Relaxed structures: Fm-3m LiCl(100) on Pnma ScAlO3(001)

6 cells of LiCl(100) on 2 of ScAlO3(001), with [011] along [010]; the film is strained by −0.1% and −3.1% in the plane and +1.3% along its normal. The learned potential PET-MAD placed the film on the substrate, for up to three pairs of terminations. DFT then relaxed up to 6 Å on each side of the interface, with the rest of the substrate held and the rest of the film rigid, and the same atoms of each slab alone.

The interface (32 Al, 48 Cl, 48 Li, 96 O and 32 Sc atoms), relaxed in r2SCAN+rVV10:
256
Lattice="0 7.1831 0 -10.4471 0 0 0 0 53.76" pbc="T T F"
O -9.596 3.776 7.137
O -4.373 3.776 7.137
O -9.599 7 7.137
O -4.376 7 7.137
O -8.007 1.795 7.439
O -2.783 1.795 7.439
Sc -5.337 5.388 7.815
Sc -0.114 5.388 7.815
Sc -10.104 1.795 7.868
Sc -4.88 1.795 7.868
Al -7.958 0.04 7.989
Al -2.734 0.04 7.989
Al -7.958 3.551 7.989
Al -2.734 3.551 7.989
O -7.473 5.387 8.007
O -2.249 5.387 8.007
O -6.29 0.437 8.88
O -1.067 0.437 8.88
O -6.289 3.155 8.879
O -1.066 3.155 8.879
O -8.821 0.362 9.57
O -3.597 0.362 9.57
O -8.818 3.233 9.572
O -3.594 3.233 9.572
O -10.2 5.387 9.811
O -4.976 5.387 9.811
Sc -7.463 1.796 10.276
Sc -2.239 1.796 10.276
Al -5.241 0.008 10.399
Al -0.017 0.008 10.399
Al -5.241 3.584 10.399
Al -0.018 3.584 10.399
Sc -8.224 5.386 10.581
Sc -3.001 5.386 10.581
O -5.457 1.796 11.004
O -0.234 1.796 11.004
O -6.808 4.054 11.368
O -1.584 4.054 11.368
O -6.808 6.722 11.367
O -1.584 6.722 11.367
O -9.431 4.051 11.944
O -4.208 4.051 11.944
O -9.432 6.725 11.944
O -4.208 6.725 11.944
O -8.06 1.796 12.294
O -2.837 1.796 12.294
Sc -5.588 5.387 12.776
Sc -0.365 5.387 12.776
Al -7.835 0 12.879
Al -2.612 0 12.879
Al -7.835 3.592 12.879
Al -2.612 3.592 12.879
Sc -10.082 1.796 12.983
Sc -4.859 1.796 12.983
O -7.61 5.387 13.465
O -2.387 5.387 13.465
O -6.241 0.435 13.82
O -1.018 0.435 13.82
O -6.241 3.157 13.82
O -1.018 3.157 13.82
O -8.853 0.435 14.401
O -3.63 0.435 14.401
O -8.853 3.157 14.401
O -3.63 3.157 14.401
O -10.222 5.387 14.757
O -4.999 5.387 14.757
Sc -7.47 1.796 15.238
Sc -2.247 1.796 15.238
Al -5.223 0 15.342
Al 0 0 15.342
Al -5.223 3.592 15.342
Al 0 3.592 15.342
Sc -8.2 5.387 15.446
Sc -2.977 5.387 15.446
O -5.449 1.796 15.927
O -0.225 1.796 15.927
O -6.817 4.026 16.283
O -1.594 4.026 16.283
O -6.817 6.748 16.283
O -1.594 6.748 16.283
O -9.429 4.026 16.864
O -4.206 4.026 16.864
O -9.429 6.748 16.864
O -4.206 6.748 16.864
O -8.06 1.796 17.22
O -2.837 1.796 17.22
Sc -5.588 5.387 17.701
Sc -0.365 5.387 17.701
Al -7.835 0 17.805
Al -2.612 0 17.805
Al -7.835 3.592 17.805
Al -2.612 3.592 17.805
Sc -10.082 1.796 17.909
Sc -4.859 1.796 17.909
O -7.61 5.387 18.39
O -2.387 5.387 18.39
O -6.241 0.435 18.746
O -1.018 0.435 18.746
O -6.241 3.157 18.746
O -1.018 3.157 18.746
O -8.853 0.435 19.327
O -3.63 0.435 19.327
O -8.853 3.157 19.327
O -3.63 3.157 19.327
O -10.222 5.387 19.683
O -4.999 5.387 19.683
Sc -7.47 1.796 20.164
Sc -2.247 1.796 20.164
Al -5.223 0 20.268
Al 0 0 20.268
Al -5.223 3.592 20.268
Al 0 3.592 20.268
Sc -8.2 5.387 20.372
Sc -2.977 5.387 20.372
O -5.449 1.796 20.853
O -0.225 1.796 20.853
O -6.821 4.048 21.199
O -1.617 4.036 21.165
O -6.821 6.727 21.199
O -1.617 6.738 21.165
O -9.402 4.04 21.788
O -4.199 4.039 21.799
O -9.402 6.735 21.788
O -4.199 6.736 21.799
O -8.056 1.796 22.175
O -2.874 1.796 22.168
Sc -5.625 5.387 22.562
Sc -0.387 5.387 22.58
Al -2.625 0.015 22.737
Al -2.625 3.577 22.737
Al -7.836 0.009 22.762
Sc -10.077 1.796 22.825
Al -7.836 3.583 22.762
Sc -4.865 1.796 22.86
O -2.398 5.388 23.314
O -7.589 5.387 23.356
O -6.161 0.297 23.544
O -0.952 0.306 23.452
O -6.161 3.295 23.544
O -0.952 3.286 23.452
O -8.858 0.43 24.337
O -8.858 3.161 24.336
O -3.62 0.413 24.369
O -3.62 3.179 24.369
O -10.157 5.388 24.743
Al -0.131 0.025 25.006
Al -0.131 3.567 25.006
Al -5.365 0.027 25.135
Al -5.365 3.565 25.135
O -4.857 5.388 25.125
Sc -8.059 5.388 25.33
Sc -2.751 5.388 25.282
Sc -7.605 1.796 25.498
Sc -2.351 1.796 25.504
O -0.327 1.796 25.488
O -5.475 1.796 25.646
O -1.611 3.867 26.035
O -1.611 6.909 26.035
O -6.948 3.825 26.07
O -6.948 6.95 26.07
Cl -8.886 1.797 27.768
Li -1.004 3.792 27.824
Cl -9.368 5.388 27.757
Li -1.003 6.985 27.824
Li -7.27 3.662 27.953
Li -7.27 7.115 27.953
Cl -2.505 1.797 28.183
Cl -2.563 5.389 28.654
Cl -5.766 1.797 28.807
Cl -5.836 5.389 28.776
Li -4.212 0.009 28.957
Li -4.212 3.586 28.957
Cl -0.614 0.02 31.08
Cl -0.614 3.575 31.08
Li -5.957 1.798 31.209
Cl -7.653 3.599 31.228
Li -5.954 5.389 31.222
Li -2.32 5.389 31.182
Cl -7.653 7.18 31.228
Cl -4.077 0.02 31.302
Li -9.323 1.798 31.276
Li -2.303 1.798 31.338
Cl -4.077 3.575 31.302
Li -9.341 5.389 31.288
Li -7.601 0.002 33.791
Li -4.119 0.002 33.791
Li -0.636 0.002 33.791
Cl -9.342 1.798 33.791
Cl -5.86 1.798 33.791
Cl -2.378 1.798 33.791
Li -7.601 3.593 33.791
Li -4.119 3.593 33.791
Li -0.636 3.593 33.791
Cl -9.342 5.389 33.791
Cl -5.86 5.389 33.791
Cl -2.378 5.389 33.791
Cl -7.601 0.002 36.365
Cl -4.119 0.002 36.365
Cl -0.636 0.002 36.365
Li -9.342 1.798 36.365
Li -5.86 1.798 36.365
Li -2.378 1.798 36.365
Cl -7.601 3.593 36.365
Cl -4.119 3.593 36.365
Cl -0.636 3.593 36.365
Li -9.342 5.389 36.365
Li -5.86 5.389 36.365
Li -2.378 5.389 36.365
Li -7.601 0.002 38.938
Li -4.119 0.002 38.938
Li -0.636 0.002 38.938
Cl -9.342 1.798 38.938
Cl -5.86 1.798 38.938
Cl -2.378 1.798 38.938
Li -7.601 3.593 38.938
Li -4.119 3.593 38.938
Li -0.636 3.593 38.938
Cl -9.342 5.389 38.938
Cl -5.86 5.389 38.938
Cl -2.378 5.389 38.938
Cl -7.601 0.002 41.512
Cl -4.119 0.002 41.512
Cl -0.636 0.002 41.512
Li -9.342 1.798 41.512
Li -5.86 1.798 41.512
Li -2.378 1.798 41.512
Cl -7.601 3.593 41.512
Cl -4.119 3.593 41.512
Cl -0.636 3.593 41.512
Li -9.342 5.389 41.512
Li -5.86 5.389 41.512
Li -2.378 5.389 41.512
Li -7.594 0.006 44.124
Li -4.112 0.006 44.124
Li -0.63 0.006 44.124
Cl -9.342 1.795 44.057
Cl -5.86 1.795 44.057
Cl -2.377 1.795 44.057
Li -7.594 3.598 44.124
Li -4.112 3.598 44.124
Li -0.63 3.598 44.124
Cl -9.342 5.387 44.057
Cl -5.86 5.387 44.057
Cl -2.377 5.387 44.057
Li -9.34 1.8 46.504
Li -5.858 1.8 46.504
Li -2.375 1.8 46.504
Li -9.34 5.391 46.504
Li -5.858 5.391 46.504
Li -2.375 5.391 46.504
Cl -7.599 3.591 46.685
Cl -4.116 3.591 46.685
Cl -0.634 3.591 46.685
Cl -7.599 7.182 46.685
Cl -4.116 7.182 46.685
Cl -0.634 7.182 46.685

The strained slab of Fm-3m LiCl(100) alone (48 Cl and 48 Li atoms), relaxed in r2SCAN+rVV10:
96
Lattice="0 7.1831 0 -10.4471 0 0 0 0 32" pbc="T T F"
Cl -9.367 1.792 6.966
Cl -5.882 1.808 6.966
Cl -2.403 1.788 6.966
Cl -9.362 5.385 6.966
Cl -5.883 5.399 6.962
Cl -2.399 5.384 6.965
Li -7.621 0.003 7.158
Li -0.659 0.005 7.159
Li -7.625 3.602 7.157
Li -4.149 3.587 7.155
Li -0.664 3.591 7.161
Li -4.144 7.182 7.153
Li -9.37 1.802 9.511
Li -5.884 1.804 9.516
Li -2.414 1.804 9.514
Li -9.366 5.391 9.512
Li -5.884 5.395 9.509
Li -2.4 5.396 9.511
Cl -7.623 0.003 9.599
Cl -4.144 0.002 9.595
Cl -0.663 0.004 9.591
Cl -7.622 3.596 9.594
Cl -4.137 3.594 9.595
Cl -0.658 3.594 9.595
Li -7.625 0.005 12.144
Li -4.143 0.005 12.144
Li -0.661 0.005 12.144
Cl -9.367 1.801 12.144
Cl -5.884 1.801 12.144
Cl -2.402 1.801 12.144
Li -7.625 3.597 12.144
Li -4.143 3.597 12.144
Li -0.661 3.597 12.144
Cl -9.367 5.393 12.144
Cl -5.884 5.393 12.144
Cl -2.402 5.393 12.144
Cl -7.625 0.005 14.718
Cl -4.143 0.005 14.718
Cl -0.661 0.005 14.718
Li -9.367 1.801 14.718
Li -5.884 1.801 14.718
Li -2.402 1.801 14.718
Cl -7.625 3.597 14.718
Cl -4.143 3.597 14.718
Cl -0.661 3.597 14.718
Li -9.367 5.393 14.718
Li -5.884 5.393 14.718
Li -2.402 5.393 14.718
Li -7.625 0.005 17.291
Li -4.143 0.005 17.291
Li -0.661 0.005 17.291
Cl -9.367 1.801 17.291
Cl -5.884 1.801 17.291
Cl -2.402 1.801 17.291
Li -7.625 3.597 17.291
Li -4.143 3.597 17.291
Li -0.661 3.597 17.291
Cl -9.367 5.393 17.291
Cl -5.884 5.393 17.291
Cl -2.402 5.393 17.291
Cl -7.625 0.005 19.865
Cl -4.143 0.005 19.865
Cl -0.661 0.005 19.865
Li -9.367 1.801 19.865
Li -5.884 1.801 19.865
Li -2.402 1.801 19.865
Cl -7.625 3.597 19.865
Cl -4.143 3.597 19.865
Cl -0.661 3.597 19.865
Li -9.367 5.393 19.865
Li -5.884 5.393 19.865
Li -2.402 5.393 19.865
Cl -9.366 1.799 22.41
Cl -5.884 1.799 22.41
Cl -2.401 1.799 22.41
Cl -9.366 5.39 22.41
Cl -5.884 5.39 22.41
Cl -2.401 5.39 22.41
Li -7.618 0.01 22.477
Li -4.136 0.01 22.477
Li -0.654 0.01 22.477
Li -7.618 3.601 22.477
Li -4.136 3.601 22.477
Li -0.654 3.601 22.477
Li -9.364 1.803 24.857
Li -5.882 1.803 24.857
Li -2.4 1.803 24.857
Li -9.364 5.395 24.857
Li -5.882 5.395 24.857
Li -2.4 5.395 24.857
Cl -7.623 0.003 25.038
Cl -4.14 0.003 25.038
Cl -0.658 0.003 25.038
Cl -7.623 3.594 25.038
Cl -4.14 3.594 25.038
Cl -0.658 3.594 25.038
